Relaxed structures: amorphous Mg0.7Be0.3O1 on GaN

The learned potential PET-MAD made the insulator by melting and quenching. DFT then relaxed each cell, the stacks only partly.

A periodic stack with two interfaces, and hydrogen caps where the channel is cut (Be22Ga120H18Mg51N120O82), relaxed in r2SCAN:
413
Lattice="9.5674 5.5237 0 -9.5674 5.5237 0 0 0 45.9619" pbc="T T T"
Ga 1.556 2.718 0.046
Ga -4.789 2.766 0.028
Ga -6.399 5.54 0.021
Ga -3.219 5.549 0.022
Ga 0.029 5.528 0.033
Ga 3.182 5.522 0.041
Ga -1.637 8.303 0.036
Ga -1.657 2.759 0.083
N -4.81 4.606 0.644
N -1.598 4.626 0.636
N 4.796 4.629 0.635
N 7.966 4.633 0.634
N -0.005 7.381 0.627
N 3.154 7.385 0.612
N -0.051 1.824 0.659
N 3.181 1.846 0.653
N -7.98 4.617 0.663
N 1.599 4.58 0.659
N -3.224 7.378 0.666
N 6.332 7.372 0.709
Ga -0.007 1.835 2.602
Ga 3.192 1.842 2.597
Ga -7.974 4.604 2.6
Ga -4.788 4.604 2.595
Ga -1.595 4.609 2.594
Ga 1.596 4.599 2.604
Ga 4.79 4.606 2.586
Ga 7.972 4.612 2.585
Ga -3.196 7.368 2.599
Ga 0.002 7.37 2.586
Ga 3.182 7.371 2.581
Ga 6.37 7.362 2.626
N 0 0 3.237
N -4.784 2.762 3.237
N -1.595 2.762 3.237
N 1.595 2.762 3.237
N 4.784 2.762 3.237
N -6.378 5.524 3.237
N -3.189 5.524 3.237
N 0 5.524 3.237
N 3.189 5.524 3.237
N 6.378 5.524 3.237
N -1.595 8.286 3.237
N 1.595 8.286 3.237
Ga 0 0 5.194
Ga -4.784 2.762 5.194
Ga -1.595 2.762 5.194
Ga 1.595 2.762 5.194
Ga 4.784 2.762 5.194
Ga -6.378 5.524 5.194
Ga -3.189 5.524 5.194
Ga 0 5.524 5.194
Ga 3.189 5.524 5.194
Ga 6.378 5.524 5.194
Ga -1.595 8.286 5.194
Ga 1.595 8.286 5.194
N -3.189 1.841 5.835
N 0 1.841 5.835
N 3.189 1.841 5.835
N -7.973 4.603 5.835
N -4.784 4.603 5.835
N -1.595 4.603 5.835
N 1.595 4.603 5.835
N 4.784 4.603 5.835
N 7.973 4.603 5.835
N -3.189 7.365 5.835
N 0 7.365 5.835
N 3.189 7.365 5.835
Ga -3.189 1.841 7.792
Ga 0 1.841 7.792
Ga 3.189 1.841 7.792
Ga -7.973 4.603 7.792
Ga -4.784 4.603 7.792
Ga -1.595 4.603 7.792
Ga 1.595 4.603 7.792
Ga 4.784 4.603 7.792
Ga 7.973 4.603 7.792
Ga -3.189 7.365 7.792
Ga 0 7.365 7.792
Ga 3.189 7.365 7.792
N 0 0 8.432
N -4.784 2.762 8.432
N -1.595 2.762 8.432
N 1.595 2.762 8.432
N 4.784 2.762 8.432
N -6.378 5.524 8.432
N -3.189 5.524 8.432
N 0 5.524 8.432
N 3.189 5.524 8.432
N 6.378 5.524 8.432
N -1.595 8.286 8.432
N 1.595 8.286 8.432
Ga 0 0 10.389
Ga -4.784 2.762 10.389
Ga -1.595 2.762 10.389
Ga 1.595 2.762 10.389
Ga 4.784 2.762 10.389
Ga -6.378 5.524 10.389
Ga -3.189 5.524 10.389
Ga 0 5.524 10.389
Ga 3.189 5.524 10.389
Ga 6.378 5.524 10.389
Ga -1.595 8.286 10.389
Ga 1.595 8.286 10.389
N -3.189 1.841 11.029
N 0 1.841 11.029
N 3.189 1.841 11.029
N -7.973 4.603 11.029
N -4.784 4.603 11.029
N -1.595 4.603 11.029
N 1.595 4.603 11.029
N 4.784 4.603 11.029
N 7.973 4.603 11.029
N -3.189 7.365 11.029
N 0 7.365 11.029
N 3.189 7.365 11.029
H -3.189 1.841 12.049
H 0 1.841 12.049
H 3.189 1.841 12.049
H -7.973 4.603 12.049
H -1.595 4.603 12.049
H 4.784 4.603 12.049
H -3.189 7.365 12.049
H 0 7.365 12.049
H 3.189 7.365 12.049
H -3.189 1.841 16.009
H 0 1.841 16.009
H 3.189 1.841 16.009
H -7.973 4.603 16.009
H -1.595 4.603 16.009
H 4.784 4.603 16.009
H -3.189 7.365 16.009
H 0 7.365 16.009
H 3.189 7.365 16.009
N -3.189 1.841 17.029
N 0 1.841 17.029
N 3.189 1.841 17.029
N -7.973 4.603 17.029
N -4.784 4.603 17.029
N -1.595 4.603 17.029
N 1.595 4.603 17.029
N 4.784 4.603 17.029
N 7.973 4.603 17.029
N -3.189 7.365 17.029
N 0 7.365 17.029
N 3.189 7.365 17.029
Ga 0 0 17.669
Ga -4.784 2.762 17.669
Ga -1.595 2.762 17.669
Ga 1.595 2.762 17.669
Ga 4.784 2.762 17.669
Ga -6.378 5.524 17.669
Ga -3.189 5.524 17.669
Ga 0 5.524 17.669
Ga 3.189 5.524 17.669
Ga 6.378 5.524 17.669
Ga -1.595 8.286 17.669
Ga 1.595 8.286 17.669
N 0 0 19.626
N -4.784 2.762 19.626
N -1.595 2.762 19.626
N 1.595 2.762 19.626
N 4.784 2.762 19.626
N -6.378 5.524 19.626
N -3.189 5.524 19.626
N 0 5.524 19.626
N 3.189 5.524 19.626
N 6.378 5.524 19.626
N -1.595 8.286 19.626
N 1.595 8.286 19.626
Ga -3.189 1.841 20.266
Ga 0 1.841 20.266
Ga 3.189 1.841 20.266
Ga -7.973 4.603 20.266
Ga -4.784 4.603 20.266
Ga -1.595 4.603 20.266
Ga 1.595 4.603 20.266
Ga 4.784 4.603 20.266
Ga 7.973 4.603 20.266
Ga -3.189 7.365 20.266
Ga 0 7.365 20.266
Ga 3.189 7.365 20.266
N -3.189 1.841 22.223
N 0 1.841 22.223
N 3.189 1.841 22.223
N -7.973 4.603 22.223
N -4.784 4.603 22.223
N -1.595 4.603 22.223
N 1.595 4.603 22.223
N 4.784 4.603 22.223
N 7.973 4.603 22.223
N -3.189 7.365 22.223
N 0 7.365 22.223
N 3.189 7.365 22.223
Ga 0 0 22.863
Ga -4.784 2.762 22.863
Ga -1.595 2.762 22.863
Ga 1.595 2.762 22.863
Ga 4.784 2.762 22.863
Ga -6.378 5.524 22.863
Ga -3.189 5.524 22.863
Ga 0 5.524 22.863
Ga 3.189 5.524 22.863
Ga 6.378 5.524 22.863
Ga -1.595 8.286 22.863
Ga 1.595 8.286 22.863
N 0 0 24.82
N -4.784 2.762 24.82
N -1.595 2.762 24.82
N 1.595 2.762 24.82
N 4.784 2.762 24.82
N -6.378 5.524 24.82
N -3.189 5.524 24.82
N 0 5.524 24.82
N 3.189 5.524 24.82
N 6.378 5.524 24.82
N -1.595 8.286 24.82
N 1.595 8.286 24.82
Ga 3.185 7.363 25.42
Ga -3.177 1.841 25.455
Ga -0.004 1.847 25.492
Ga -7.978 4.607 25.475
Ga -4.783 4.603 25.452
Ga -1.585 4.589 25.472
Ga 1.588 4.602 25.469
Ga 4.792 4.601 25.474
Ga 7.979 4.612 25.463
Ga -6.372 7.365 25.464
Ga -3.189 7.364 25.467
Ga 0.001 7.366 25.456
N 3.182 7.338 27.339
N -3.166 1.828 27.386
N 0.007 1.864 27.445
N -7.975 4.606 27.433
N -4.768 4.57 27.396
N -1.553 4.559 27.412
N 1.587 4.602 27.419
N 4.807 4.59 27.446
N 7.997 4.634 27.397
N -6.337 7.348 27.404
N -3.169 7.346 27.417
N 0.005 7.382 27.393
Ga 4.789 8.228 27.942
Ga 1.636 2.743 28.049
Ga -6.357 5.507 28.033
Ga -3.142 5.473 27.993
Ga 3.186 5.507 27.975
Ga -1.58 8.325 28.009
Ga 1.607 8.274 28.004
Ga 0.002 0.038 28.106
Ga 6.419 5.532 28.06
Ga -0.013 5.554 28.068
Ga -4.756 8.263 28.085
Ga -1.608 2.736 28.154
O -3.109 5.343 29.827
O 4.591 8.034 29.794
O -1.622 8.39 29.835
O 0.05 0.129 29.942
O 1.856 2.786 29.863
O -6.278 5.427 29.881
O 6.449 5.617 29.916
O -0.016 5.677 29.903
O 3.161 5.716 29.872
O 1.87 8.145 29.865
O -1.841 2.606 30.004
Be 3.208 7.319 29.974
O -4.653 8.283 29.965
Mg -4.695 4.344 30.452
Mg -3.019 7.156 30.525
Mg 1.523 4.601 30.597
Be 6.59 7.096 30.601
Mg -7.961 4.598 30.698
Mg 4.811 4.729 30.704
Mg -6.214 7.255 30.835
Mg -0.171 7.472 30.857
Mg -1.409 10.098 30.994
Mg 0.307 1.91 31.077
Mg -1.514 4.458 31.091
O 0.274 3.821 31.809
O 0.271 9.196 31.8
O -7.609 6.566 32.071
O -1.861 6.765 32.078
O 6.236 7.039 32.079
O -4.528 4.628 32.255
O 4.001 4.758 32.453
O 7.072 4.4 32.715
O -5.258 7.562 32.746
O -0.669 1.265 32.869
Be -2.138 1.997 32.956
O -2.119 3.618 33.019
Mg -3.041 8.098 33.19
Be 2.634 1.904 33.343
Be -3.572 4.085 33.304
Be 4.009 3.483 33.396
Mg -8.631 5.612 33.446
Mg 5.538 5.731 33.445
Mg 0.693 8.434 33.505
Mg -0.016 3.347 33.635
Mg -5.73 5.329 33.559
Be 8.03 5.3 33.721
Mg 2.496 5.48 33.753
Mg -1.195 5.985 33.812
O 0.808 6.535 33.801
O 2.321 3.388 33.928
O 2.351 9.39 33.893
O -7.063 6.429 34.537
O 4.042 6.533 34.513
O -0.326 9.997 34.473
O 7.116 6.287 34.593
O -4.326 4.25 34.681
Mg 3.838 8.385 34.7
O -2.3 7.397 34.84
O 4.698 3.585 34.87
O -0.568 4.57 35.042
Be 3.098 3.574 35.444
Mg 1.568 9.676 35.746
Mg -4.006 7.492 35.825
Mg -1.313 8.832 35.818
Be 3.922 5.919 35.925
O 2.555 5.085 35.988
Mg 0.623 5.98 35.951
Be 7.543 6.202 36.065
Be -6.805 6.66 36.081
Be -4.619 4.446 36.248
O 0.462 8.138 36.442
Mg -1.604 3.834 36.5
O 3.467 9.03 36.538
O -5.192 5.997 36.584
O 2.965 2.606 36.682
O 7.494 4.826 36.883
O -7.918 5.787 36.876
O -1.486 1.827 37.012
O -3.459 3.883 37.227
O 4.684 6.263 37.211
O -0.241 5.138 37.606
O -3.321 7.944 37.66
Mg 0.322 1.315 37.81
Mg 2.48 4.23 37.911
Mg 5.591 4.515 37.907
Mg -6.548 4.915 37.907
Mg 3.22 7.637 37.977
Mg -5.239 7.388 38.191
Mg 6.173 7.462 38.206
Be 7.871 5.312 38.347
Mg 0.368 8.863 38.305
Be -2.345 7.173 38.594
Be 0.012 4.174 38.728
O 0.866 2.913 38.833
O 2.032 6.202 38.776
Mg -3.758 4.613 38.943
Be 0.359 6.185 38.915
O -0.278 10.705 38.907
O 4.081 3.658 38.988
O -0.824 7.491 39.038
O 2.129 9.109 38.999
O 6.638 5.692 39.158
O -5.495 5.701 39.385
O 4.615 7.991 39.639
O -2.956 6.237 39.731
O -2.473 3.25 39.97
O 0.079 5.053 40.021
Mg 3.297 6.463 40.378
Mg -6.296 3.902 40.525
Mg -1.69 4.986 40.738
Be -4.615 5.978 40.725
Be -3.876 2.959 40.8
Mg 0.868 3.415 40.755
Mg 0.201 10.62 40.793
Mg 4.203 3.429 40.904
Mg -1.65 7.86 40.872
Mg 6.358 5.607 41.063
Be -1.79 2.301 41.348
O -4.474 4.428 41.38
O 4.43 5.337 41.523
O 2.514 7.759 41.64
O -1.073 0.782 41.689
O -4.899 7.079 41.77
O -0.146 8.781 41.815
O -2.908 9.228 41.823
O 2.415 3.338 41.866
O -7.706 4.773 41.93
O -3.276 2.014 41.967
O -0.741 3.382 41.986
Be 1.399 8.763 41.988
O -1.666 6.34 42.187
Mg 3.171 1.887 43.111
Mg -3.292 7.44 43.072
Mg -1.476 10.027 43.077
Mg -0.261 1.816 43.307
Mg -4.812 4.625 43.303
Mg 4.873 4.715 43.327
Mg -0.276 7.306 43.281
Mg 1.694 4.393 43.394
Mg -1.575 4.653 43.413
Mg 3.205 7.348 43.384
Be -7.897 4.854 43.538
Be -3.253 1.915 43.571
O 1.59 8.492 44.04
O 4.7 2.872 44.118
O -9.371 5.449 44.079
O -6.493 5.499 44.105
O -3.287 5.522 44.15
O 0.137 5.485 44.129
O 3.169 5.523 44.139
O 6.401 5.792 44.082
O 4.861 8.23 44.105
O 1.441 2.598 44.179
O -1.89 2.696 44.215
O -1.695 8.339 44.188
Ga 1.562 8.334 45.924
Ga 0.007 11.037 45.948
Ga 4.765 2.783 45.954
Ga 6.387 5.572 45.95

A periodic stack with two interfaces, and hydrogen caps where the channel is cut (Be22Ga120H18Mg51N120O82), relaxed in r2SCAN:
413
Lattice="9.5674 5.5237 0 -9.5674 5.5237 0 0 0 45.8263" pbc="T T T"
Ga 3.219 5.461 0.014
Ga 6.367 5.469 0.032
Ga -1.595 8.243 0.011
Ga 4.755 8.25 0.003
Ga -1.612 2.735 0.052
Ga 1.582 2.714 0.076
Ga -0.014 5.478 0.065
Ga 1.576 8.234 0.059
N -4.806 4.574 0.621
N 1.6 4.578 0.644
N -6.363 7.319 0.615
N -3.176 7.322 0.625
N 3.169 7.311 0.642
N 6.357 7.326 0.647
N -1.599 10.083 0.63
N 1.58 10.085 0.626
N -0.022 1.799 0.672
N 4.786 4.537 0.657
N -1.613 4.578 0.653
N -0.012 7.326 0.682
Ga -0.004 1.835 2.606
Ga -7.971 4.604 2.583
Ga -4.787 4.604 2.572
Ga -1.602 4.604 2.597
Ga 1.598 4.603 2.6
Ga 4.784 4.589 2.594
Ga -6.367 7.357 2.571
Ga -3.19 7.36 2.574
Ga -0.004 7.364 2.615
Ga 3.188 7.359 2.595
Ga 6.374 7.361 2.594
Ga -1.593 10.122 2.587
N 0 0 3.237
N -4.784 2.762 3.237
N -1.595 2.762 3.237
N 1.595 2.762 3.237
N 4.784 2.762 3.237
N -6.378 5.524 3.237
N -3.189 5.524 3.237
N 0 5.524 3.237
N 3.189 5.524 3.237
N 6.378 5.524 3.237
N -1.595 8.286 3.237
N 1.595 8.286 3.237
Ga 0 0 5.194
Ga -4.784 2.762 5.194
Ga -1.595 2.762 5.194
Ga 1.595 2.762 5.194
Ga 4.784 2.762 5.194
Ga -6.378 5.524 5.194
Ga -3.189 5.524 5.194
Ga 0 5.524 5.194
Ga 3.189 5.524 5.194
Ga 6.378 5.524 5.194
Ga -1.595 8.286 5.194
Ga 1.595 8.286 5.194
N -3.189 1.841 5.835
N 0 1.841 5.835
N 3.189 1.841 5.835
N -7.973 4.603 5.835
N -4.784 4.603 5.835
N -1.595 4.603 5.835
N 1.595 4.603 5.835
N 4.784 4.603 5.835
N 7.973 4.603 5.835
N -3.189 7.365 5.835
N 0 7.365 5.835
N 3.189 7.365 5.835
Ga -3.189 1.841 7.791
Ga 0 1.841 7.791
Ga 3.189 1.841 7.791
Ga -7.973 4.603 7.791
Ga -4.784 4.603 7.791
Ga -1.595 4.603 7.791
Ga 1.595 4.603 7.791
Ga 4.784 4.603 7.791
Ga 7.973 4.603 7.791
Ga -3.189 7.365 7.791
Ga 0 7.365 7.791
Ga 3.189 7.365 7.791
N 0 0 8.432
N -4.784 2.762 8.432
N -1.595 2.762 8.432
N 1.595 2.762 8.432
N 4.784 2.762 8.432
N -6.378 5.524 8.432
N -3.189 5.524 8.432
N 0 5.524 8.432
N 3.189 5.524 8.432
N 6.378 5.524 8.432
N -1.595 8.286 8.432
N 1.595 8.286 8.432
Ga 0 0 10.389
Ga -4.784 2.762 10.389
Ga -1.595 2.762 10.389
Ga 1.595 2.762 10.389
Ga 4.784 2.762 10.389
Ga -6.378 5.524 10.389
Ga -3.189 5.524 10.389
Ga 0 5.524 10.389
Ga 3.189 5.524 10.389
Ga 6.378 5.524 10.389
Ga -1.595 8.286 10.389
Ga 1.595 8.286 10.389
N -3.189 1.841 11.029
N 0 1.841 11.029
N 3.189 1.841 11.029
N -7.973 4.603 11.029
N -4.784 4.603 11.029
N -1.595 4.603 11.029
N 1.595 4.603 11.029
N 4.784 4.603 11.029
N 7.973 4.603 11.029
N -3.189 7.365 11.029
N 0 7.365 11.029
N 3.189 7.365 11.029
H -3.189 1.841 12.049
H 0 1.841 12.049
H 3.189 1.841 12.049
H -7.973 4.603 12.049
H -1.595 4.603 12.049
H 4.784 4.603 12.049
H -3.189 7.365 12.049
H 0 7.365 12.049
H 3.189 7.365 12.049
H -3.189 1.841 16.009
H 0 1.841 16.009
H 3.189 1.841 16.009
H -7.973 4.603 16.009
H -1.595 4.603 16.009
H 4.784 4.603 16.009
H -3.189 7.365 16.009
H 0 7.365 16.009
H 3.189 7.365 16.009
N -3.189 1.841 17.029
N 0 1.841 17.029
N 3.189 1.841 17.029
N -7.973 4.603 17.029
N -4.784 4.603 17.029
N -1.595 4.603 17.029
N 1.595 4.603 17.029
N 4.784 4.603 17.029
N 7.973 4.603 17.029
N -3.189 7.365 17.029
N 0 7.365 17.029
N 3.189 7.365 17.029
Ga 0 0 17.669
Ga -4.784 2.762 17.669
Ga -1.595 2.762 17.669
Ga 1.595 2.762 17.669
Ga 4.784 2.762 17.669
Ga -6.378 5.524 17.669
Ga -3.189 5.524 17.669
Ga 0 5.524 17.669
Ga 3.189 5.524 17.669
Ga 6.378 5.524 17.669
Ga -1.595 8.286 17.669
Ga 1.595 8.286 17.669
N 0 0 19.626
N -4.784 2.762 19.626
N -1.595 2.762 19.626
N 1.595 2.762 19.626
N 4.784 2.762 19.626
N -6.378 5.524 19.626
N -3.189 5.524 19.626
N 0 5.524 19.626
N 3.189 5.524 19.626
N 6.378 5.524 19.626
N -1.595 8.286 19.626
N 1.595 8.286 19.626
Ga -3.189 1.841 20.266
Ga 0 1.841 20.266
Ga 3.189 1.841 20.266
Ga -7.973 4.603 20.266
Ga -4.784 4.603 20.266
Ga -1.595 4.603 20.266
Ga 1.595 4.603 20.266
Ga 4.784 4.603 20.266
Ga 7.973 4.603 20.266
Ga -3.189 7.365 20.266
Ga 0 7.365 20.266
Ga 3.189 7.365 20.266
N -3.189 1.841 22.223
N 0 1.841 22.223
N 3.189 1.841 22.223
N -7.973 4.603 22.223
N -4.784 4.603 22.223
N -1.595 4.603 22.223
N 1.595 4.603 22.223
N 4.784 4.603 22.223
N 7.973 4.603 22.223
N -3.189 7.365 22.223
N 0 7.365 22.223
N 3.189 7.365 22.223
Ga 0 0 22.863
Ga -4.784 2.762 22.863
Ga -1.595 2.762 22.863
Ga 1.595 2.762 22.863
Ga 4.784 2.762 22.863
Ga -6.378 5.524 22.863
Ga -3.189 5.524 22.863
Ga 0 5.524 22.863
Ga 3.189 5.524 22.863
Ga 6.378 5.524 22.863
Ga -1.595 8.286 22.863
Ga 1.595 8.286 22.863
N 0 0 24.82
N -4.784 2.762 24.82
N -1.595 2.762 24.82
N 1.595 2.762 24.82
N 4.784 2.762 24.82
N -6.378 5.524 24.82
N -3.189 5.524 24.82
N 0 5.524 24.82
N 3.189 5.524 24.82
N 6.378 5.524 24.82
N -1.595 8.286 24.82
N 1.595 8.286 24.82
Ga -7.962 4.62 25.445
Ga -1.588 4.608 25.448
Ga -1.589 10.124 25.432
Ga -3.189 1.845 25.469
Ga 0.002 1.86 25.469
Ga -4.798 4.609 25.492
Ga 1.591 4.615 25.488
Ga 4.781 4.606 25.474
Ga -6.369 7.363 25.515
Ga -3.192 7.375 25.452
Ga 0.001 7.368 25.453
Ga 3.196 7.372 25.471
N -3.168 1.854 27.424
N 0.012 1.925 27.427
N -1.581 4.647 27.376
N -7.947 4.693 27.367
N 4.789 4.653 27.428
N -3.177 7.413 27.388
N 0.016 7.414 27.392
N 3.21 7.431 27.417
N -1.556 10.137 27.363
N 3.232 1.876 27.495
N -4.806 4.648 27.461
N 1.589 4.678 27.453
Ga 0.02 0.061 27.948
Ga -1.603 2.829 28.041
Ga 6.426 5.523 27.998
Ga -3.189 5.568 27.96
Ga -1.575 8.313 28.01
Ga 1.6 8.377 27.96
Ga -4.745 2.801 28.11
Ga 1.633 2.831 28.096
Ga 4.835 2.817 28.117
Ga -0.022 5.591 28.087
Ga 3.197 5.597 28.063
Ga -6.399 5.558 28.207
O -0.007 0.105 29.804
O 6.717 5.22 29.835
O -2.983 5.569 29.798
O 1.599 8.663 29.778
O -4.681 2.805 29.94
O -1.753 2.978 29.911
O 1.709 2.952 29.917
O 5.095 3.023 29.947
O 3.235 5.751 29.919
O -0.335 5.928 29.895
O -1.708 8.15 29.918
O -6.663 5.54 30.092
Be -1.822 6.541 30.317
Be -2.524 4.239 30.462
Be 8.138 5.608 30.468
Be -2.967 9.002 30.472
Be 1.337 10.254 30.465
Mg 3.103 7.618 30.645
Mg 0.037 2.35 30.912
Mg 4.744 4.856 30.868
Mg 3.194 2.039 31.038
Mg 0.179 8.021 30.974
Mg 1.949 4.674 31.065
Mg -3.25 2.081 31.225
Mg -5.151 4.638 31.443
Be -0.168 5.599 31.538
O 8.024 6.402 31.786
O -3.11 4.11 31.91
O 0.128 4.114 31.905
O -1.652 6.399 31.935
O 1.118 6.514 31.948
O 0.666 9.765 31.853
O 6.605 3.898 32.024
O 3.449 3.86 32.087
O 3.53 8.599 32.241
O 5.401 6.195 32.344
O 1.391 1.61 32.373
Be -2.487 5.286 32.733
Be 6.887 5.492 32.652
O -5.639 6.276 32.736
Mg -0.072 0.279 33.126
Mg -2.287 8.004 33.244
Mg 2.059 9.369 33.185
Be -6.94 6.917 33.284
Mg 4.83 4.294 33.447
Mg 0.879 3.214 33.464
Mg 4.19 7.313 33.637
Mg 0.944 6.467 33.928
O 7.384 5.425 34.16
O -2.709 5.696 34.209
O -8.458 4.975 34.48
O -0.748 7.563 34.461
Mg -4.881 6.892 34.62
O 2.086 7.899 34.602
O -3.728 8.496 34.606
O -0.157 2.061 34.711
O 2.734 2.164 34.676
O 0.959 4.708 34.779
O 4.022 5.545 34.754
O -5.019 3.241 34.934
Be -1.682 6.513 35.143
Mg -1.854 1.455 35.365
Mg 0.495 8.871 35.419
Mg 2.663 4.078 35.529
Mg -3.618 4.405 35.513
Be 3.158 8.607 35.524
Mg 1.28 1.013 35.63
Mg 6.8 4.345 35.766
Mg -0.199 3.622 35.928
Be 4.276 5.809 36.241
O -2.123 3.352 36.395
O -4.616 5.997 36.401
O -1.751 6.358 36.635
O 2.67 9.05 36.915
O 7.809 5.895 36.977
O 3.723 4.607 37.102
O 5.017 6.859 37.1
O 1.19 3.133 37.305
O -8.037 5.694 37.332
O -0.099 9.048 37.272
Mg -3.373 7.237 37.365
Mg -6.017 5.382 37.633
O -2.786 9.126 37.61
Be 1.335 9.678 37.766
Be -1.317 10.114 37.827
Mg -1.83 4.848 37.913
Mg -2.7 1.959 37.971
Mg -0.647 7.284 38.134
Mg 3.779 8.061 38.097
Mg 3.201 3.257 38.377
Be 0.906 4.23 38.401
O -0.016 5.403 38.493
Mg 4.803 5.549 38.584
Mg 1.219 1.471 38.658
O -6.322 6.884 39.021
O -2.16 3.533 39.21
O -5.025 4.039 39.17
O -2.65 6.764 39.201
O 1.595 9.423 39.374
O 3.403 6.753 39.53
O -1.096 10.232 39.454
Mg -2.902 9.124 39.602
O 1.689 3.87 39.667
O 4.629 3.881 39.701
O 6.152 6.571 39.651
O -0.21 7.642 40.119
Be 0.092 9.284 40.088
Mg -3.346 4.969 40.337
O 0.318 1.527 40.395
Mg -6.394 4.84 40.356
Mg 1.879 7.675 40.451
Mg 0.07 5.455 40.637
Mg -5.366 7.635 40.61
Mg 4.782 7.961 40.587
Mg -1.556 2.594 40.744
Mg 3.216 4.99 40.747
Be 9.02 5.685 40.717
Be -1.782 7.209 40.667
Be 1.23 2.91 40.923
Be 6.298 6.057 41.056
O -2.572 8.446 41.432
O -4.968 5.919 41.477
O -1.751 5.864 41.504
O 0.184 10.005 41.553
O 2.685 2.943 41.714
O -3.321 3.317 41.746
O 1.78 6.03 41.704
O 7.711 6.243 41.726
O 3.11 8.806 41.726
O -0.014 3.611 41.834
O 4.947 6.004 41.917
Mg -1.502 9.901 42.803
Mg -4.846 4.462 42.947
Mg -1.617 4.566 43.011
Mg -3.078 7.205 42.96
Mg 3.019 7.246 43.049
Mg 1.549 4.499 43.076
Mg 1.488 9.888 43.06
Mg -3.216 1.884 43.204
Mg -0.074 1.85 43.231
Be 4.851 5.305 43.342
Mg -6.365 7.364 43.28
Be -0.01 7.233 43.819
O -6.516 5.421 43.898
O -3.223 5.411 43.935
O -4.663 8.095 43.919
O -1.627 2.752 44.031
O 3.374 5.4 43.961
O 6.26 5.44 44.01
O 0.001 5.654 44.016
O -1.357 8.075 43.957
O 1.358 8.054 43.994
O 4.653 8.165 43.999
O -0.033 11.013 43.963
O 1.529 2.701 44.072
Ga -4.75 8.237 45.747
Ga -6.402 5.475 45.767
Ga -3.21 5.483 45.772
Ga -0.016 11.015 45.806
